Relaxed surfaces of NiCu17Ge2 (Pmm2)

Miller indices refer to the conventional cell with roughly a = 12.8 Å, b = 4.2 Å, c = 8.8 Å. A slab's termination, or an adsorbate's site, needn't be the most stable one. Unless it was free, the lattice is the bulk crystal's, which may come from another functional.

A (001) slab (34 Cu, 4 Ge and 2 Ni atoms), relaxed in RPBE with the first 20 atoms held:
40
Lattice="4.2723 0 0 0 13.1207 0 0 0 21.6433" pbc="T T F"
Ge 0 6.56 5.824
Cu 0 3.917 5.899
Cu 0 9.204 5.899
Ni 0 1.301 5.983
Ni 0 11.82 5.983
Cu 2.136 0 6.269
Cu 2.136 2.606 6.468
Cu 2.136 5.26 6.514
Cu 2.136 7.861 6.514
Cu 2.136 10.515 6.468
Ge 0 0 7.939
Cu 0 2.624 8.048
Cu 0 10.496 8.048
Cu 0 5.227 8.08
Cu 0 7.894 8.08
Cu 2.136 1.312 8.798
Cu 2.136 3.925 8.793
Cu 2.136 6.56 8.82
Cu 2.136 9.195 8.793
Cu 2.136 11.809 8.798
Cu 0 1.306 10.279
Cu 0 3.923 10.29
Cu 0 6.56 10.306
Cu 0 9.198 10.29
Cu 0 11.814 10.279
Cu 2.136 0 11.046
Cu 2.136 2.634 11.001
Cu 2.136 5.244 10.999
Cu 2.136 7.877 10.999
Cu 2.136 10.487 11.001
Cu 0 0 12.554
Cu 0 2.636 12.564
Cu 0 5.235 12.567
Cu 0 7.885 12.567
Cu 0 10.485 12.564
Cu 2.136 1.31 13.182
Cu 2.136 6.56 13.188
Cu 2.136 11.811 13.182
Ge 2.136 3.951 13.279
Ge 2.136 9.17 13.279

A (001) slab (34 Cu, 4 Ge and 2 Ni atoms), relaxed in RPBE with the first 20 atoms held:
40
Lattice="4.2723 0 0 0 13.1207 0 0 0 21.6433" pbc="T T F"
Cu 2.136 1.308 5.925
Ge 2.136 3.949 5.853
Cu 2.136 6.56 5.931
Ge 2.136 9.172 5.853
Cu 2.136 11.813 5.925
Cu 0 0 6.559
Cu 0 2.636 6.565
Cu 0 5.235 6.572
Cu 0 7.885 6.572
Cu 0 10.485 6.565
Cu 2.136 0 8.07
Cu 2.136 2.596 8.122
Cu 2.136 5.25 8.116
Cu 2.136 7.871 8.116
Cu 2.136 10.524 8.122
Cu 0 1.298 8.837
Cu 0 6.56 8.844
Cu 0 11.823 8.837
Cu 0 3.916 8.854
Cu 0 9.205 8.854
Cu 2.136 1.311 10.346
Cu 2.136 6.56 10.347
Cu 2.136 11.81 10.346
Cu 2.136 3.936 10.352
Cu 2.136 9.184 10.352
Cu 0 2.674 11.049
Cu 0 5.261 11.046
Cu 0 7.86 11.046
Cu 0 10.446 11.049
Ge 0 0 11.131
Cu 2.136 5.261 12.637
Cu 2.136 7.86 12.637
Cu 2.136 2.61 12.655
Cu 2.136 10.511 12.655
Cu 2.136 0 12.836
Ni 0 1.301 13.088
Ni 0 11.82 13.088
Cu 0 3.918 13.221
Cu 0 9.203 13.221
Ge 0 6.56 13.323

A (001) slab with H added as an adsorbate (68 Cu, 8 Ge, 1 H and 4 Ni atoms), relaxed in RPBE with the first 40 atoms held:
81
Lattice="8.5447 0 0 0 13.1207 0 0 0 21.6433" pbc="T T F"
Cu 2.136 1.308 5.925
Cu 6.408 1.308 5.925
Ge 2.136 3.949 5.853
Ge 6.408 3.949 5.853
Cu 2.136 6.56 5.931
Cu 6.408 6.56 5.931
Ge 2.136 9.172 5.853
Ge 6.408 9.172 5.853
Cu 2.136 11.813 5.925
Cu 6.408 11.813 5.925
Cu 0 0 6.559
Cu 4.272 0 6.559
Cu 0 2.636 6.565
Cu 4.272 2.636 6.565
Cu 0 5.235 6.572
Cu 4.272 5.235 6.572
Cu 0 7.885 6.572
Cu 4.272 7.885 6.572
Cu 0 10.485 6.565
Cu 4.272 10.485 6.565
Cu 2.136 0 8.07
Cu 6.408 0 8.07
Cu 2.136 2.596 8.122
Cu 6.408 2.596 8.122
Cu 2.136 5.25 8.116
Cu 6.408 5.25 8.116
Cu 2.136 7.871 8.116
Cu 6.408 7.871 8.116
Cu 2.136 10.524 8.122
Cu 6.408 10.524 8.122
Cu 0 1.298 8.837
Cu 4.272 1.298 8.837
Cu 0 6.56 8.844
Cu 4.272 6.56 8.844
Cu 0 11.823 8.837
Cu 4.272 11.823 8.837
Cu 0 3.916 8.854
Cu 4.272 3.916 8.854
Cu 0 9.205 8.854
Cu 4.272 9.205 8.854
Cu 6.407 1.304 10.35
Cu 2.14 3.938 10.347
Cu 6.411 3.939 10.347
Cu 2.14 6.56 10.343
Cu 6.411 6.56 10.343
Cu 2.14 9.183 10.347
Cu 6.411 9.182 10.347
Cu 6.407 11.816 10.35
Cu 2.133 1.302 10.358
Cu 2.133 11.819 10.358
Cu 0.004 2.665 11.046
Cu 4.277 2.668 11.04
Cu 0.004 5.259 11.035
Cu 4.276 5.259 11.04
Cu 0.004 7.862 11.035
Cu 4.276 7.862 11.04
Cu 0.004 10.456 11.046
Cu 4.277 10.453 11.04
Ge -0.001 0 11.101
Ge 4.255 0 11.136
Cu 2.154 2.623 12.639
Cu 6.424 2.612 12.642
Cu 2.145 5.266 12.633
Cu 6.415 5.267 12.634
Cu 2.145 7.854 12.633
Cu 6.415 7.854 12.634
Cu 2.154 10.498 12.639
Cu 6.424 10.509 12.642
Cu 6.408 0 12.801
Cu 2.16 0 12.918
Ni 0.017 1.299 13.096
Ni 4.289 1.306 13.088
Ni 0.017 11.822 13.096
Ni 4.289 11.815 13.088
Cu 0.009 3.917 13.201
Cu 4.287 3.919 13.207
Cu 0.009 9.204 13.201
Cu 4.287 9.202 13.207
Ge 0.008 6.56 13.296
Ge 4.281 6.56 13.305
H 0.599 0 13.964

A (001) slab with H added as an adsorbate (68 Cu, 8 Ge, 1 H and 4 Ni atoms), relaxed in RPBE with the first 40 atoms held:
81
Lattice="8.5447 0 0 0 13.1207 0 0 0 21.6433" pbc="T T F"
Cu 2.136 1.308 5.925
Cu 6.408 1.308 5.925
Ge 2.136 3.949 5.853
Ge 6.408 3.949 5.853
Cu 2.136 6.56 5.931
Cu 6.408 6.56 5.931
Ge 2.136 9.172 5.853
Ge 6.408 9.172 5.853
Cu 2.136 11.813 5.925
Cu 6.408 11.813 5.925
Cu 0 0 6.559
Cu 4.272 0 6.559
Cu 0 2.636 6.565
Cu 4.272 2.636 6.565
Cu 0 5.235 6.572
Cu 4.272 5.235 6.572
Cu 0 7.885 6.572
Cu 4.272 7.885 6.572
Cu 0 10.485 6.565
Cu 4.272 10.485 6.565
Cu 2.136 0 8.07
Cu 6.408 0 8.07
Cu 2.136 2.596 8.122
Cu 6.408 2.596 8.122
Cu 2.136 5.25 8.116
Cu 6.408 5.25 8.116
Cu 2.136 7.871 8.116
Cu 6.408 7.871 8.116
Cu 2.136 10.524 8.122
Cu 6.408 10.524 8.122
Cu 0 1.298 8.837
Cu 4.272 1.298 8.837
Cu 0 6.56 8.844
Cu 4.272 6.56 8.844
Cu 0 11.823 8.837
Cu 4.272 11.823 8.837
Cu 0 3.916 8.854
Cu 4.272 3.916 8.854
Cu 0 9.205 8.854
Cu 4.272 9.205 8.854
Cu 2.137 3.939 10.346
Cu 6.408 3.939 10.346
Cu 2.137 6.56 10.343
Cu 6.408 6.56 10.343
Cu 2.137 9.182 10.346
Cu 6.408 9.182 10.346
Cu 2.134 1.305 10.352
Cu 6.411 1.305 10.352
Cu 2.134 11.816 10.352
Cu 6.411 11.816 10.352
Cu 0 2.663 11.047
Cu 4.272 2.668 11.038
Cu 0 5.259 11.034
Cu 4.272 5.259 11.039
Cu 0 7.862 11.034
Cu 4.272 7.862 11.039
Cu 0 10.457 11.047
Cu 4.272 10.452 11.038
Ge 0 0 11.111
Ge 4.272 0 11.131
Cu 2.137 2.617 12.639
Cu 6.408 2.617 12.639
Cu 2.138 5.266 12.633
Cu 6.407 5.266 12.633
Cu 2.138 7.854 12.633
Cu 6.407 7.854 12.633
Cu 2.137 10.504 12.639
Cu 6.408 10.504 12.639
Cu 2.148 0 12.825
Cu 6.397 0 12.825
Ni 0 1.297 13.105
Ni 4.272 1.306 13.084
Ni 0 11.824 13.105
Ni 4.272 11.815 13.084
Cu 0 3.917 13.199
Cu 4.272 3.919 13.206
Cu 0 9.203 13.199
Cu 4.272 9.202 13.206
Ge 0 6.56 13.296
Ge 4.272 6.56 13.305
H 0 0 14.084

A (001) slab with OH added as an adsorbate (68 Cu, 8 Ge, 1 H, 4 Ni and 1 O atoms), relaxed in RPBE with the first 40 atoms held:
82
Lattice="8.5447 0 0 0 13.1207 0 0 0 21.6433" pbc="T T F"
Cu 2.136 1.308 5.925
Cu 6.408 1.308 5.925
Ge 2.136 3.949 5.853
Ge 6.408 3.949 5.853
Cu 2.136 6.56 5.931
Cu 6.408 6.56 5.931
Ge 2.136 9.172 5.853
Ge 6.408 9.172 5.853
Cu 2.136 11.813 5.925
Cu 6.408 11.813 5.925
Cu 0 0 6.559
Cu 4.272 0 6.559
Cu 0 2.636 6.565
Cu 4.272 2.636 6.565
Cu 0 5.235 6.572
Cu 4.272 5.235 6.572
Cu 0 7.885 6.572
Cu 4.272 7.885 6.572
Cu 0 10.485 6.565
Cu 4.272 10.485 6.565
Cu 2.136 0 8.07
Cu 6.408 0 8.07
Cu 2.136 2.596 8.122
Cu 6.408 2.596 8.122
Cu 2.136 5.25 8.116
Cu 6.408 5.25 8.116
Cu 2.136 7.871 8.116
Cu 6.408 7.871 8.116
Cu 2.136 10.524 8.122
Cu 6.408 10.524 8.122
Cu 0 1.298 8.837
Cu 4.272 1.298 8.837
Cu 0 6.56 8.844
Cu 4.272 6.56 8.844
Cu 0 11.823 8.837
Cu 4.272 11.823 8.837
Cu 0 3.916 8.854
Cu 4.272 3.916 8.854
Cu 0 9.205 8.854
Cu 4.272 9.205 8.854
Cu 2.128 1.31 10.333
Cu 6.416 1.31 10.33
Cu 2.13 3.934 10.346
Cu 6.415 3.933 10.347
Cu 2.132 6.56 10.343
Cu 6.411 6.56 10.343
Cu 2.13 9.187 10.346
Cu 6.415 9.188 10.347
Cu 2.128 11.811 10.333
Cu 6.416 11.81 10.33
Cu 4.272 2.673 11.037
Cu -0.001 5.249 11.041
Cu 4.272 5.259 11.037
Cu -0.001 7.872 11.041
Cu 4.272 7.861 11.037
Cu 4.272 10.448 11.037
Ge 4.272 0 11.107
Cu 0 2.624 11.094
Cu 0 10.497 11.094
Ge 8.542 0 11.197
Cu 2.133 2.616 12.637
Cu 6.407 2.617 12.64
Cu 2.138 5.265 12.63
Cu 6.405 5.264 12.63
Cu 2.138 7.856 12.63
Cu 6.405 7.856 12.63
Cu 2.133 10.505 12.637
Cu 6.407 10.504 12.64
Cu 2.173 0 12.689
Cu 6.37 0 12.674
Ni 4.272 1.307 13.075
Ni 4.272 11.814 13.075
Ni 8.539 1.304 13.249
Cu 4.27 3.918 13.207
Cu 8.543 3.919 13.223
Cu 4.27 9.202 13.207
Cu 8.543 9.202 13.223
Ni 8.539 11.817 13.249
Ge 0 6.56 13.294
Ge 4.271 6.56 13.303
O 8.525 0 14.694
H 7.655 0 15.135

A (001) slab with OH added as an adsorbate (68 Cu, 8 Ge, 1 H, 4 Ni and 1 O atoms), relaxed in RPBE with the first 40 atoms held:
82
Lattice="8.5447 0 0 0 13.1207 0 0 0 21.6433" pbc="T T F"
Cu 2.136 1.308 5.925
Cu 6.408 1.308 5.925
Ge 2.136 3.949 5.853
Ge 6.408 3.949 5.853
Cu 2.136 6.56 5.931
Cu 6.408 6.56 5.931
Ge 2.136 9.172 5.853
Ge 6.408 9.172 5.853
Cu 2.136 11.813 5.925
Cu 6.408 11.813 5.925
Cu 0 0 6.559
Cu 4.272 0 6.559
Cu 0 2.636 6.565
Cu 4.272 2.636 6.565
Cu 0 5.235 6.572
Cu 4.272 5.235 6.572
Cu 0 7.885 6.572
Cu 4.272 7.885 6.572
Cu 0 10.485 6.565
Cu 4.272 10.485 6.565
Cu 2.136 0 8.07
Cu 6.408 0 8.07
Cu 2.136 2.596 8.122
Cu 6.408 2.596 8.122
Cu 2.136 5.25 8.116
Cu 6.408 5.25 8.116
Cu 2.136 7.871 8.116
Cu 6.408 7.871 8.116
Cu 2.136 10.524 8.122
Cu 6.408 10.524 8.122
Cu 0 1.298 8.837
Cu 4.272 1.298 8.837
Cu 0 6.56 8.844
Cu 4.272 6.56 8.844
Cu 0 11.823 8.837
Cu 4.272 11.823 8.837
Cu 0 3.916 8.854
Cu 4.272 3.916 8.854
Cu 0 9.205 8.854
Cu 4.272 9.205 8.854
Cu 2.121 1.299 10.346
Cu 6.425 1.299 10.347
Cu 2.136 3.934 10.347
Cu 6.409 3.934 10.347
Cu 2.13 6.558 10.337
Cu 6.416 6.559 10.338
Cu 2.13 9.183 10.343
Cu 6.418 9.182 10.343
Cu 2.131 11.813 10.335
Cu 6.416 11.815 10.333
Cu 0 2.662 11.034
Cu 4.273 2.666 11.036
Cu 0 5.262 11.037
Cu 4.272 5.255 11.034
Cu 4.273 7.858 11.029
Cu 4.277 10.454 11.026
Ge 4.275 0.003 11.113
Cu 0.001 7.894 11.091
Cu 0.004 10.451 11.115
Ge 8.544 13.058 11.185
Cu 2.136 2.612 12.642
Cu 6.408 2.611 12.644
Cu 2.135 5.261 12.63
Cu 6.407 5.258 12.629
Cu 6.395 7.846 12.616
Cu 2.146 7.851 12.613
Cu 2.17 10.511 12.579
Cu 6.381 10.515 12.578
Cu 2.138 0.008 12.794
Cu 6.405 0.011 12.805
Ni 0.001 1.306 13.083
Ni 4.27 1.301 13.08
Ni 4.273 11.834 13.073
Cu 0 3.904 13.201
Cu 4.271 3.916 13.204
Cu 4.276 9.204 13.198
Ge -0.001 6.55 13.299
Ge 4.269 6.559 13.3
Ni -0.001 11.828 13.284
Cu 8.541 9.133 13.37
O 8.518 10.575 14.752
H 7.656 10.612 15.204
